Relaxed structures: Fm-3m Pt(111) on P63/mmc Er(10-11)

14 cells of Pt(111) on 4 of Er(10-11), with [2-31] along [1-210]; the film is strained by −0.8% and −3.1% in the plane and +2.8% along its normal. The learned potential PET-MAD placed the film on the substrate, for up to three pairs of terminations. DFT then relaxed up to 6 Å on each side of the interface, with the rest of the substrate held and the rest of the film rigid, and the same atoms of each slab alone.

The interface (Er40Pt84), relaxed in r2SCAN+rVV10:
124
Lattice="-7.1369 0 0 0 -12.6462 0 0 0 40.32" pbc="T T F"
Er -7.133 -11.631 7.395
Er -3.564 -11.631 7.395
Er -5.348 -5.308 7.395
Er -1.78 -5.308 7.395
Er -3.57 -8.241 7.833
Er -0.002 -8.241 7.833
Er -5.354 -1.918 7.833
Er -1.786 -1.918 7.833
Er -5.352 -10.152 10.042
Er -1.783 -10.152 10.042
Er -7.136 -3.829 10.042
Er -3.567 -3.829 10.042
Er -5.354 -6.756 10.512
Er -1.786 -6.756 10.512
Er -3.57 -0.433 10.512
Er -0.002 -0.433 10.512
Er -3.569 -8.644 12.88
Er 0 -8.644 12.88
Er -5.353 -2.321 12.88
Er -1.784 -2.321 12.88
Er -5.353 -11.554 13.329
Er -1.784 -11.554 13.329
Er -3.569 -5.231 13.329
Er 0 -5.231 13.329
Er -0.011 -0.766 15.546
Er -5.346 -7.14 15.592
Er -1.803 -7.143 15.579
Er -3.578 -0.768 15.631
Er -3.585 -10.064 15.996
Er -0.009 -10.076 16.017
Er -5.333 -3.727 15.984
Er -1.839 -3.72 15.987
Er -0.05 -5.595 18.355
Er -0.009 -2.215 18.525
Er -5.38 -11.942 18.82
Er -1.786 -11.887 18.771
Er -3.612 -5.628 18.784
Er -5.433 -8.57 18.928
Er -1.807 -8.567 18.891
Er -3.57 -2.212 18.867
Pt -5.621 -3.9 20.048
Pt -1.556 -3.898 20.053
Pt -5.914 -6.463 20.648
Pt -1.401 -6.506 20.6
Pt -1.33 -1.288 20.687
Pt -5.831 -1.307 20.763
Pt -3.566 -12.581 20.859
Pt -3.656 -7.925 20.903
Pt -0.084 -11.621 20.989
Pt -4.974 -10.298 21.029
Pt -2.337 -10.215 21.005
Pt -0.045 -8.837 21.117
Pt -3.656 -5.259 21.462
Pt -3.56 -2.597 21.5
Pt -0.389 -3.213 22.583
Pt -0.88 -5.83 23.23
Pt -6.013 -7.612 23.34
Pt -5.538 -4.927 23.339
Pt -7.053 -0.485 23.295
Pt -4.518 -12.177 23.413
Pt -1.921 -11.328 23.442
Pt -6.513 -10.335 23.417
Pt -3.936 -9.438 23.437
Pt -1.427 -8.544 23.439
Pt -5.136 -2.272 23.515
Pt -2.431 -1.339 23.508
Pt -3.418 -6.763 23.56
Pt -2.804 -4.013 23.628
Pt -7.033 -4.619 25.63
Pt -6.03 -11.878 25.722
Pt -5.515 -9.145 25.743
Pt -0.404 -7.332 25.724
Pt -6.559 -1.949 25.713
Pt -1.422 -0.137 25.746
Pt -3.481 -10.979 25.76
Pt -0.918 -10.074 25.756
Pt -2.949 -8.266 25.781
Pt -5.016 -6.439 25.757
Pt -2.407 -5.551 25.803
Pt -4.489 -3.752 25.784
Pt -1.896 -2.829 25.803
Pt -4.001 -1.041 25.779
Pt -2.936 -12.495 28.059
Pt -0.387 -11.592 28.059
Pt -4.975 -10.689 28.059
Pt -2.426 -9.785 28.059
Pt -7.014 -8.882 28.059
Pt -4.465 -7.979 28.059
Pt -1.916 -7.075 28.059
Pt -6.504 -6.172 28.059
Pt -3.955 -5.269 28.059
Pt -1.406 -4.365 28.059
Pt -5.995 -3.462 28.059
Pt -3.446 -2.559 28.059
Pt -0.897 -1.656 28.059
Pt -5.485 -0.752 28.059
Pt -4.463 -12.196 30.375
Pt -1.914 -11.293 30.375
Pt -6.502 -10.389 30.375
Pt -3.953 -9.486 30.375
Pt -1.404 -8.582 30.375
Pt -5.992 -7.679 30.375
Pt -3.443 -6.776 30.375
Pt -0.895 -5.873 30.375
Pt -5.482 -4.969 30.375
Pt -2.934 -4.066 30.375
Pt -0.385 -3.163 30.375
Pt -4.973 -2.259 30.375
Pt -2.424 -1.356 30.375
Pt -7.012 -0.453 30.375
Pt -5.99 -11.901 32.733
Pt -3.441 -10.997 32.733
Pt -0.892 -10.094 32.733
Pt -5.48 -9.191 32.733
Pt -2.931 -8.287 32.733
Pt -0.382 -7.384 32.733
Pt -4.97 -6.481 32.733
Pt -2.421 -5.577 32.733
Pt -7.01 -4.674 32.733
Pt -4.461 -3.771 32.733
Pt -1.912 -2.868 32.733
Pt -6.5 -1.964 32.733
Pt -3.951 -1.061 32.733
Pt -1.402 -0.158 32.733

The strained slab of Fm-3m Pt(111) alone (Pt84), relaxed in r2SCAN+rVV10:
84
Lattice="-7.1369 0 0 0 -12.6462 0 0 0 25.6" pbc="T T F"
Pt -4.642 -7.8 7.05
Pt -4.133 -5.09 7.05
Pt -3.113 -12.317 7.05
Pt -0.564 -11.413 7.05
Pt -5.152 -10.51 7.05
Pt -2.603 -9.607 7.05
Pt -0.054 -8.704 7.05
Pt -2.094 -6.897 7.05
Pt -6.682 -5.994 7.05
Pt -1.584 -4.187 7.05
Pt -6.172 -3.284 7.05
Pt -3.623 -2.38 7.05
Pt -1.074 -1.477 7.051
Pt -5.662 -0.574 7.05
Pt -4.622 -12.053 9.371
Pt -2.073 -11.15 9.371
Pt -6.661 -10.246 9.371
Pt -4.112 -9.343 9.371
Pt -1.563 -8.44 9.371
Pt -6.151 -7.536 9.37
Pt -3.602 -6.633 9.37
Pt -1.053 -5.73 9.371
Pt -5.641 -4.827 9.37
Pt -3.093 -3.923 9.371
Pt -0.544 -3.02 9.371
Pt -5.132 -2.117 9.371
Pt -2.583 -1.213 9.371
Pt -0.034 -0.31 9.371
Pt -6.126 -11.797 11.662
Pt -3.577 -10.894 11.662
Pt -1.028 -9.99 11.662
Pt -5.617 -9.087 11.662
Pt -3.068 -8.184 11.662
Pt -0.519 -7.28 11.662
Pt -5.107 -6.377 11.662
Pt -2.558 -5.474 11.662
Pt -0.009 -4.571 11.662
Pt -4.597 -3.667 11.662
Pt -2.048 -2.764 11.662
Pt -6.636 -1.861 11.662
Pt -4.087 -0.957 11.662
Pt -1.538 -0.054 11.662
Pt -3.042 -12.438 13.958
Pt -0.493 -11.535 13.958
Pt -5.081 -10.631 13.958
Pt -2.532 -9.728 13.958
Pt -7.12 -8.825 13.958
Pt -4.571 -7.922 13.958
Pt -2.022 -7.018 13.958
Pt -6.61 -6.115 13.958
Pt -4.061 -5.212 13.958
Pt -1.512 -4.308 13.958
Pt -6.1 -3.405 13.958
Pt -3.551 -2.502 13.958
Pt -1.002 -1.598 13.958
Pt -5.59 -0.695 13.958
Pt -4.569 -12.139 16.275
Pt -2.02 -11.235 16.275
Pt -6.608 -10.332 16.275
Pt -4.059 -9.429 16.275
Pt -1.51 -8.525 16.275
Pt -6.098 -7.622 16.275
Pt -3.549 -6.719 16.275
Pt -1 -5.815 16.275
Pt -5.588 -4.912 16.275
Pt -3.039 -4.009 16.275
Pt -0.491 -3.106 16.275
Pt -5.079 -2.202 16.275
Pt -2.53 -1.299 16.275
Pt -7.118 -0.396 16.275
Pt -6.096 -11.843 18.632
Pt -3.547 -10.94 18.632
Pt -0.998 -10.037 18.632
Pt -5.586 -9.133 18.632
Pt -3.037 -8.23 18.632
Pt -0.488 -7.327 18.632
Pt -5.076 -6.423 18.632
Pt -2.527 -5.52 18.632
Pt -7.115 -4.617 18.632
Pt -4.566 -3.714 18.632
Pt -2.018 -2.81 18.632
Pt -6.606 -1.907 18.632
Pt -4.057 -1.004 18.632
Pt -1.508 -0.1 18.632
